Relaxed structures from a DFT study of one CO2 molecule on free-standing monolayer h-BN with a four-atom hole (one N and its three neighbours) whose 6 rim atoms are replaced by O

They can include metastable forms, forms that only their symmetry keeps from distorting, and reference structures, such as a clean host or a free molecule. Many lattices were held, and may come from another functional. Learned potentials proposed many of the starting structures, and made any amorphous part.

A sheet (33 B, 1 C, 29 N and 8 O atoms), relaxed in r2SCAN+rVV10:
71
Lattice="14.9898 0 0 -7.4949 12.9816 0 0 0 14" pbc="T T F"
O 6.144 10.813 5.621
B 4.962 11.517 5.634
O 4.943 12.894 5.622
N 7.494 0 5.699
B 3.71 0.67 5.696
B 6.24 0.718 5.7
B 8.749 0.718 5.686
B 11.277 0.669 5.659
N 3.685 2.126 5.689
N 11.305 2.125 5.688
O -1.203 2.249 5.722
N 6.231 2.16 5.691
N 8.758 2.159 5.687
O 1.202 2.252 5.685
B 0.001 2.917 5.717
B 2.436 2.877 5.695
B 4.959 2.862 5.691
B 7.494 2.88 5.691
B 10.03 2.861 5.694
B 12.552 2.877 5.711
N -2.491 4.324 5.728
N 2.49 4.324 5.711
N 4.987 4.314 5.693
N 7.494 4.326 5.694
N 10.002 4.314 5.707
N -0.001 4.354 5.737
B 3.743 5.043 5.703
B 6.243 5.048 5.692
B 8.746 5.048 5.703
B 11.246 5.042 5.723
B -1.251 5.06 5.741
B 1.25 5.06 5.728
N -1.251 6.496 5.749
N 1.249 6.496 5.734
N 3.749 6.488 5.704
N 6.25 6.503 5.69
N 8.738 6.503 5.708
N 11.239 6.488 5.734
B -2.5 7.209 5.745
B -0.001 7.213 5.744
B 2.498 7.21 5.716
B 4.997 7.216 5.69
B 9.991 7.216 5.723
B 7.494 7.253 5.696
N -2.494 8.648 5.747
N 2.491 8.648 5.706
N -4.995 8.661 5.728
N -0.001 8.653 5.74
N 4.993 8.661 5.674
N 7.494 8.726 5.69
B -3.737 9.366 5.738
B -1.247 9.372 5.741
B 1.245 9.372 5.718
B 3.735 9.365 5.678
B 6.219 9.43 5.661
B 8.768 9.431 5.714
O -6.148 10.814 5.729
N -3.724 10.802 5.732
N -1.243 10.814 5.73
N 1.241 10.814 5.703
N 3.72 10.801 5.657
B -4.967 11.522 5.719
B -2.487 11.532 5.724
B -0.001 11.539 5.712
B 2.484 11.531 5.676
O -4.943 12.895 5.691
N -2.504 12.974 5.707
N 2.503 12.973 5.67
O 0.298 0.266 7.937
C 6.819 12.638 8.139
O 5.847 12.032 8.379

A sheet (33 B, 1 C, 29 N and 8 O atoms), relaxed in r2SCAN+rVV10:
71
Lattice="14.9898 0 0 -7.4949 12.9816 0 0 0 14" pbc="T T F"
B 3.731 0.663 5.632
N 3.705 2.12 5.633
O 1.223 2.247 5.645
N 6.252 2.153 5.645
B 0.023 2.916 5.648
B 2.459 2.871 5.637
B 4.98 2.855 5.638
B 7.516 2.874 5.647
N 0.02 4.35 5.646
N 2.511 4.318 5.637
N 5.008 4.308 5.634
N 7.516 4.319 5.642
B 3.764 5.036 5.634
B 6.264 5.042 5.636
B 8.767 5.042 5.647
B 1.272 5.055 5.643
N 1.271 6.491 5.649
N 3.77 6.482 5.634
N 6.272 6.496 5.632
N 8.759 6.496 5.644
B 2.52 7.203 5.643
B 5.019 7.209 5.632
B 7.516 7.247 5.635
N 2.512 8.641 5.646
N 5.014 8.653 5.631
N 7.515 8.718 5.628
B 3.756 9.358 5.638
B 6.241 9.422 5.63
B 8.789 9.425 5.629
O -6.126 10.806 5.606
N 3.741 10.794 5.64
O 6.164 10.805 5.636
B -4.949 11.515 5.627
B 4.985 11.509 5.641
O -4.923 12.89 5.609
B 6.26 0.712 5.654
B 8.77 0.712 5.659
B 11.297 0.664 5.662
N 11.326 2.119 5.656
O -1.179 2.245 5.667
N 8.779 2.153 5.654
B 10.051 2.855 5.656
B 12.572 2.871 5.665
N -2.47 4.317 5.663
N 10.023 4.308 5.655
B 11.266 5.036 5.662
B -1.231 5.055 5.659
N -3.729 6.482 5.664
N -1.231 6.491 5.665
B -2.48 7.204 5.668
B 0.02 7.208 5.66
B 10.012 7.21 5.654
N -2.473 8.642 5.671
N 0.02 8.647 5.666
N -4.974 8.654 5.65
B -3.717 9.361 5.662
B -1.227 9.366 5.671
B 1.266 9.366 5.659
N -3.704 10.797 5.659
N -1.223 10.808 5.67
N 1.262 10.808 5.662
B -2.467 11.526 5.662
B 0.019 11.533 5.666
B 2.505 11.526 5.655
O 4.964 12.886 5.663
N -2.484 12.968 5.651
N 0.02 12.976 5.662
N 2.524 12.967 5.659
O 14.935 0 7.772
C 13.965 0.579 8.061
O 12.999 1.153 8.394

A sheet (33 B, 1 C, 29 N and 8 O atoms), relaxed in r2SCAN+rVV10:
71
Lattice="14.9898 0 0 -7.4949 12.9816 0 0 0 14" pbc="T T F"
O 14.975 0.006 5.832
C 0 0 7
N 7.495 0.002 7.042
B 3.723 0.672 6.994
B 6.244 0.721 7.027
B 8.747 0.721 7.043
B 11.268 0.672 7.04
N 3.687 2.129 6.998
N 11.303 2.129 7.041
N 6.232 2.162 7.018
N 8.758 2.162 7.039
O -1.203 2.278 7.027
O 1.204 2.278 7.006
B 0 2.945 7.022
B 2.443 2.888 7.005
B 4.961 2.865 7.008
B 7.495 2.883 7.027
B 10.029 2.865 7.041
B 12.547 2.888 7.039
N -2.493 4.332 7.047
N 2.494 4.332 7.014
N 4.989 4.316 7.008
N 7.495 4.327 7.023
N 10.002 4.316 7.041
N 0 4.372 7.035
B 3.746 5.047 7.012
B 6.244 5.05 7.013
B 8.746 5.05 7.03
B 11.244 5.047 7.047
B -1.253 5.069 7.047
B 1.254 5.07 7.029
N 1.251 6.502 7.039
N 3.75 6.49 7.018
N 6.252 6.504 7.011
N 8.739 6.504 7.025
N 11.241 6.49 7.048
B 2.5 7.212 7.032
B 4.998 7.215 7.014
B 9.993 7.215 7.033
B 7.495 7.253 7.013
N 2.49 8.648 7.039
N -4.99 8.657 7.023
N 4.99 8.657 7.017
N 7.495 8.725 7.005
B -3.731 9.362 7.032
B 3.732 9.362 7.031
B 6.216 9.422 7.011
B 8.774 9.422 7
O -6.124 10.8 6.973
N -3.709 10.796 7.019
N -1.238 10.814 7.048
N 3.71 10.796 7.037
O 6.124 10.801 7.016
B -4.945 11.51 6.986
B -2.478 11.533 7.028
B 0 11.541 7.049
B 2.478 11.533 7.047
B 4.945 11.51 7.029
O -4.92 12.885 6.97
O 4.921 12.885 7.034
N -2.496 12.975 7.017
N 2.497 12.975 7.047
N -1.251 6.502 7.056
B -2.499 7.211 7.054
B 0 7.217 7.052
N -2.489 8.648 7.052
N 0 8.655 7.058
B -1.245 9.373 7.054
B 1.245 9.373 7.051
N 1.239 10.814 7.054
O -7.48 12.976 8.168

A sheet (33 B, 1 C, 29 N and 8 O atoms), relaxed in r2SCAN+rVV10:
71
Lattice="14.9898 0 0 -7.4949 12.9816 0 0 0 14" pbc="T T F"
O 0.002 1.892 5.623
C -0.005 0.742 5.844
O 7.483 12.572 6.025
N -1.241 10.817 8.247
N 1.244 10.817 8.247
B -2.485 11.535 8.25
B 0.001 11.542 8.248
O -4.943 12.899 8.248
N 7.496 0.004 8.255
B 3.712 0.673 8.268
B 6.242 0.721 8.263
B 8.751 0.721 8.263
B 11.28 0.673 8.27
N 3.685 2.129 8.296
N 11.307 2.129 8.297
N 6.232 2.163 8.275
N 8.761 2.163 8.275
B 2.438 2.881 8.331
B 4.961 2.865 8.288
B 7.496 2.883 8.278
B 10.032 2.865 8.288
B 12.555 2.881 8.331
N -2.489 4.327 8.319
N 2.492 4.327 8.319
N 4.989 4.317 8.294
N 7.496 4.328 8.286
N 10.004 4.317 8.294
N 0.002 4.359 8.339
B 3.745 5.046 8.299
B 11.248 5.046 8.299
B -1.249 5.064 8.317
B 1.252 5.064 8.318
B 6.245 5.051 8.288
B 8.748 5.051 8.288
N -3.748 6.491 8.285
N -1.249 6.5 8.293
N 1.252 6.5 8.293
N 3.751 6.491 8.286
N 6.253 6.506 8.286
N 8.74 6.506 8.285
B -2.498 7.213 8.279
B 0.001 7.217 8.282
B 2.501 7.213 8.28
B 5 7.219 8.28
B 9.993 7.219 8.28
B 7.496 7.256 8.284
N -4.992 8.663 8.27
N -2.491 8.651 8.261
N 0.001 8.656 8.26
N 2.494 8.651 8.262
N 4.996 8.663 8.272
N 7.496 8.727 8.283
B -3.735 9.369 8.26
B -1.245 9.375 8.255
B 1.248 9.375 8.255
B 3.738 9.369 8.261
B 6.222 9.433 8.279
B 8.771 9.433 8.278
O -6.143 10.814 8.281
N -3.722 10.805 8.251
N 3.725 10.805 8.252
O 6.146 10.814 8.285
B -4.967 11.522 8.258
B 2.488 11.535 8.25
B 4.97 11.522 8.261
O 4.946 12.899 8.252
N -2.503 12.977 8.258
N 2.506 12.977 8.259
O -1.2 2.254 8.376
O 1.203 2.254 8.377
B 0.002 2.925 8.363
